Relaxed crystal structures

Nd2PdPb (I4/mmm), relaxed in r2SCAN:
{"group": "I4/mmm", "cell": {"a": 5.275, "c": 15.795}, "sites": [["Nd", "4c", 0, 0.5, 0], ["Nd", "4d", 0, 0.5, 0.25], ["Pd", "4e", 0, 0, 0.0985], ["Pb", "4e", 0, 0, 0.3697]]}

Nd2PdPb (I4/mcm), relaxed in r2SCAN:
{"group": "I4/mcm", "cell": {"a": 7.897, "c": 14.411}, "sites": [["Nd", "16l", 0.1719, 0.6719, 0.1307], ["Pd", "8h", 0.3752, 0.8752, 0], ["Pb", "4a", 0, 0, 0.25], ["Pb", "4c", 0, 0, 0]]}

Nd2PdPb (Pnma), relaxed in r2SCAN:
{"group": "Pnma", "cell": {"a": 11.859, "b": 4.51, "c": 8.467}, "sites": [["Nd", "4c", 0.3846, 0.25, 0.1528], ["Nd", "4c", 0.3933, 0.25, 0.6074], ["Pd", "4c", 0.1663, 0.25, 0.8842], ["Pb", "4c", 0.1604, 0.25, 0.3814]]}

Nd2PdPb (P21/m), relaxed in r2SCAN:
{"group": "P2_1/m", "cell": {"a": 8.862, "b": 4.374, "c": 6.196, "beta": 109.51}, "sites": [["Nd", "2e", 0.2786, 0.25, 0.259], ["Nd", "2e", 0.8449, 0.25, 0.2795], ["Pd", "2e", 0.9628, 0.25, 0.8254], ["Pb", "2e", 0.4598, 0.25, 0.8094]]}

Nd2PdPb (P21/m), relaxed in r2SCAN:
{"group": "P2_1/m", "cell": {"a": 12.423, "b": 4.589, "c": 11.935, "beta": 88.62}, "sites": [["Nd", "2e", 0.3879, 0.25, 0.4387], ["Nd", "2e", 0.8714, 0.25, 0.0544], ["Nd", "2e", 0.0502, 0.25, 0.3686], ["Nd", "2e", 0.5415, 0.25, 0.1493], ["Nd", "2e", 0.2416, 0.25, 0.699], ["Nd", "2e", 0.7205, 0.25, 0.7988], ["Pd", "2e", 0.1291, 0.25, 0.1244], ["Pd", "2e", 0.621, 0.25, 0.3839], ["Pd", "2e", 0.4978, 0.25, 0.6842], ["Pb", "2e", 0.9968, 0.25, 0.8106], ["Pb", "2e", 0.3225, 0.25, 0.9888], ["Pb", "2e", 0.8136, 0.25, 0.5092]]}

Nd2PdPb (Pmn21), relaxed in r2SCAN:
{"group": "Pmn2_1", "cell": {"a": 4.495, "b": 7.985, "c": 6.271}, "sites": [["Nd", "2a", 0, 0.9468, 0.135], ["Nd", "2a", 0, 0.4018, 0.352], ["Pd", "2a", 0, 0.8, 0.6457], ["Pb", "2a", 0, 0.3025, 0.848]]}

Nd2PdPb (P21/c), relaxed in r2SCAN:
{"group": "P2_1/c", "cell": {"a": 20.29, "b": 8.496, "c": 7.76, "beta": 97.53}, "sites": [["Pb", "4e", 0.0334, 0.9608, 0.3141], ["Nd", "4e", 0.0729, 0.1955, 0.02], ["Nd", "4e", 0.1057, 0.8447, 0.7092], ["Nd", "4e", 0.2039, 0.9849, 0.3693], ["Pd", "4e", 0.2067, 0.8694, 0.0284], ["Pb", "4e", 0.1994, 0.1402, 0.7792], ["Nd", "4e", 0.3203, 0.1802, 0.1019], ["Nd", "4e", 0.3136, 0.8349, 0.7706], ["Pb", "4e", 0.3923, 0.9934, 0.4607], ["Pd", "4e", 0.4065, 0.8819, 0.0996], ["Pd", "4e", 0.4117, 0.1133, 0.8398], ["Nd", "4e", 0.5017, 0.1738, 0.1805]]}

Nd2PdPb (Pnma), relaxed in r2SCAN:
{"group": "Pnma", "cell": {"a": 8.462, "b": 4.62, "c": 23.106}, "sites": [["Nd", "4c", 0.3178, 0.25, 0.7726], ["Nd", "4c", 0.0396, 0.25, 0.8926], ["Nd", "4c", 0.7198, 0.25, 0.0071], ["Nd", "4c", 0.3247, 0.25, 0.1416], ["Pb", "4c", 0.9667, 0.25, 0.2168], ["Pd", "4c", 0.7155, 0.25, 0.1356], ["Pd", "4c", 0.077, 0.25, 0.0311], ["Pb", "4c", 0.4438, 0.25, 0.909]]}

Nd2PdPb (Pm), relaxed in r2SCAN:
{"group": "Pm", "cell": {"a": 7.742, "b": 32.01, "c": 8.48, "beta": 89.92}, "sites": [["Nd", "1a", 0.7, 0, 0.015], ["Nd", "1a", 0.1472, 0, 0.5478], ["Pd", "1a", 0.0179, 0, 0.1807], ["Pd", "1a", 0.497, 0, 0.4469], ["Pb", "1a", 0.2614, 0, 0.9043], ["Pd", "1a", 0.7736, 0, 0.6852], ["Nd", "2c", 0.312, 0.0596, 0.2048], ["Nd", "2c", 0.7842, 0.0579, 0.3934], ["Nd", "2c", -0.0168, 0.0808, 0.8427], ["Nd", "2c", 0.4866, 0.0775, 0.729], ["Pb", "2c", 0.6773, 0.1055, 0.0817], ["Pb", "2c", 0.1694, 0.1065, 0.5029], ["Pb", "2c", 0.2843, 0.1462, 1.0005], ["Pb", "2c", 0.7837, 0.1476, 0.5783], ["Nd", "2c", 0.975, 0.1719, 0.2343], ["Nd", "2c", 0.4742, 0.172, 0.344], ["Nd", "2c", 0.6527, 0.1925, 0.8849], ["Nd", "2c", 0.1522, 0.1933, 0.6973], ["Nd", "2c", 0.2795, 0.2541, 1.0252], ["Nd", "2c", 0.778, 0.2541, 0.5558], ["Pd", "2c", 0.9367, 0.2565, 0.9098], ["Pd", "2c", 0.4366, 0.2562, 0.6726], ["Pb", "2c", 0.6907, 0.2519, 0.1804], ["Pb", "2c", 0.1905, 0.252, 0.4005], ["Nd", "2c", 0.9725, 0.3282, 0.2211], ["Nd", "2c", 0.4722, 0.3282, 0.3593], ["Nd", "2c", 0.6409, 0.3239, 0.875], ["Nd", "2c", 0.1409, 0.3238, 0.7058], ["Pb", "2c", 0.3066, 0.3745, 1.033], ["Pb", "2c", 0.8064, 0.3746, 0.5475], ["Pd", "2c", 0.9404, 0.3816, 0.922], ["Pd", "2c", 0.4404, 0.3817, 0.6589], ["Pd", "2c", 0.6783, 0.3856, 0.152], ["Pd", "2c", 0.1783, 0.3856, 0.4291], ["Nd", "2c", -0.014, 0.442, 0.2149], ["Nd", "2c", 0.4857, 0.4421, 0.3657], ["Nd", "2c", 0.6344, 0.4411, 0.8595], ["Nd", "2c", 0.1346, 0.4411, 0.7214], ["Pb", "1b", 0.3121, 0.5, 0.041], ["Pb", "1b", 0.812, 0.5, 0.5395], ["Pd", "1b", 0.9373, 0.5, 0.924], ["Pd", "1b", 0.4373, 0.5, 0.6568], ["Pd", "1b", 0.6805, 0.5, 0.1544], ["Pd", "1b", 0.1803, 0.5, 0.4266]]}

Nd2PdPb (Amm2), relaxed in r2SCAN:
{"group": "Amm2", "cell": {"a": 8.219, "b": 11.452, "c": 11.693}, "sites": [["Nd", "4c", 0.2811, 0, 0], ["Nd", "4c", 0.2836, 0, 0.3457], ["Nd", "4d", 0, 0.2268, 0.4305], ["Nd", "8f", 0.2826, 0.1683, 0.6741], ["Pd", "2a", 0, 0, 0.5467], ["Pd", "2b", 0.5, 0, 0.5496], ["Pd", "2b", 0.5, 0, 0.7966], ["Pd", "4e", 0.5, 0.1229, 0.1728], ["Pb", "2a", 0, 0, 0.7984], ["Pb", "4d", 0, 0.1328, 0.17], ["Pb", "4e", 0.5, 0.25, 0.4235]]}

Nd2PdPb (Pmn21), relaxed in r2SCAN:
{"group": "Pmn2_1", "cell": {"a": 4.567, "b": 12.439, "c": 11.978}, "sites": [["Nd", "2a", 0, 0.1261, 0.442], ["Nd", "2a", 0, 0.6374, 0.0577], ["Nd", "2a", 0, 0.7869, 0.3457], ["Nd", "2a", 0, 0.3011, 0.122], ["Nd", "2a", 0, 0.9889, 0.6977], ["Nd", "2a", 0, 0.4762, 0.7955], ["Pd", "2a", 0, 0.8765, 0.1159], ["Pd", "2a", 0, 0.3723, 0.3718], ["Pd", "2a", 0, 0.2475, 0.6818], ["Pb", "2a", 0, 0.7472, 0.8017], ["Pb", "2a", 0, 0.0734, 0.9792], ["Pb", "2a", 0, 0.5579, 0.5037]]}

Nd2PdPb (P21/c), relaxed in r2SCAN:
{"group": "P2_1/c", "cell": {"a": 20.57, "b": 8.017, "c": 8.153, "beta": 98.95}, "sites": [["Pb", "4e", 0.0334, 0.9554, 0.3057], ["Nd", "4e", 0.0765, 0.1799, 0.0188], ["Nd", "4e", 0.1028, 0.8518, 0.6754], ["Nd", "4e", 0.2013, 0.0458, 0.3865], ["Pb", "4e", 0.2048, 0.883, 0.0126], ["Pd", "4e", 0.2004, 0.1356, 0.7413], ["Nd", "4e", 0.3193, 0.1677, 0.1028], ["Nd", "4e", 0.3159, 0.834, 0.7575], ["Pb", "4e", 0.3943, -0.001, 0.4574], ["Pd", "4e", 0.4094, 0.8742, 0.0866], ["Pd", "4e", 0.4096, 0.1257, 0.8447], ["Nd", "4e", 0.5005, 0.1762, 0.1781]]}

Nd2Pd2Pb (P4/mbm), relaxed in r2SCAN:
{"group": "P4/mbm", "cell": {"a": 7.943, "c": 3.828}, "sites": [["Nd", "4h", 0.1774, 0.6774, 0.5], ["Pd", "4g", 0.3769, 0.8769, 0], ["Pb", "2a", 0, 0, 0]]}

Nd2PdPb (P42/mnm), relaxed in r2SCAN:
{"group": "P4_2/mnm", "cell": {"a": 7.683, "c": 7.884}, "sites": [["Nd", "8j", 0.3149, 0.3149, 0.2606], ["Pd", "4f", 0.1246, 0.1246, 0], ["Pb", "4c", 0, 0.5, 0]]}

Nd2PdPb (Pnma), relaxed in r2SCAN:
{"group": "Pnma", "cell": {"a": 7.686, "b": 7.655, "c": 7.723}, "sites": [["Nd", "8d", 0.1816, 0.9992, 0.3156], ["Pb", "4c", 0.9987, 0.25, 0.9997], ["Pd", "4c", 0.8945, 0.25, 0.3931]]}

Nd2PdPb (C2/c), relaxed in r2SCAN:
{"group": "C2/c", "cell": {"a": 11.655, "b": 20.387, "c": 7.243, "beta": 127.54}, "sites": [["Nd", "4e", 0, 0.1852, 0.25], ["Nd", "4e", 0, 0.7958, 0.25], ["Nd", "8f", 0.1327, 0.3641, 0.6268], ["Nd", "8f", 0.2181, 0.0469, 0.742], ["Pd", "4e", 0, 0.0371, 0.25], ["Pd", "8f", 0.0888, 0.0835, 0.0042], ["Pb", "4e", 0, 0.4982, 0.25], ["Pb", "8f", 0.195, 0.2969, 0.2092]]}

Nd2PdBi (P21/c), no spin, relaxed in r2SCAN:
{"group": "P2_1/c", "cell": {"a": 20.166, "b": 8.408, "c": 7.962, "beta": 98.79}, "sites": [["Bi", "4e", 0.0336, 0.9658, 0.2993], ["Nd", "4e", 0.0773, 0.1902, 0.0078], ["Nd", "4e", 0.1051, 0.8371, 0.6818], ["Nd", "4e", 0.2051, 0.9809, 0.3623], ["Pd", "4e", 0.2071, 0.8673, 0.0136], ["Bi", "4e", 0.2006, 0.1376, 0.7607], ["Nd", "4e", 0.3188, 0.1678, 0.0971], ["Nd", "4e", 0.3145, 0.8306, 0.7592], ["Bi", "4e", 0.3928, 1, 0.4589], ["Pd", "4e", 0.4081, 0.8809, 0.0908], ["Pd", "4e", 0.4105, 0.1173, 0.8396], ["Nd", "4e", 0.501, 0.1718, 0.1781]]}

Nd2PdBi (C2/c), no spin, relaxed in r2SCAN:
{"group": "C2/c", "cell": {"a": 11.73, "b": 20.302, "c": 7.273, "beta": 127.37}, "sites": [["Nd", "4e", 0, 0.1832, 0.25], ["Nd", "4e", 0, 0.7968, 0.25], ["Nd", "8f", 0.1375, 0.3662, 0.6275], ["Nd", "8f", 0.2111, 0.0455, 0.7365], ["Pd", "4e", 0, 0.0369, 0.25], ["Pd", "8f", 0.0907, 0.085, 0.008], ["Bi", "4e", 0, 0.4988, 0.25], ["Bi", "8f", 0.1921, 0.2985, 0.2089]]}
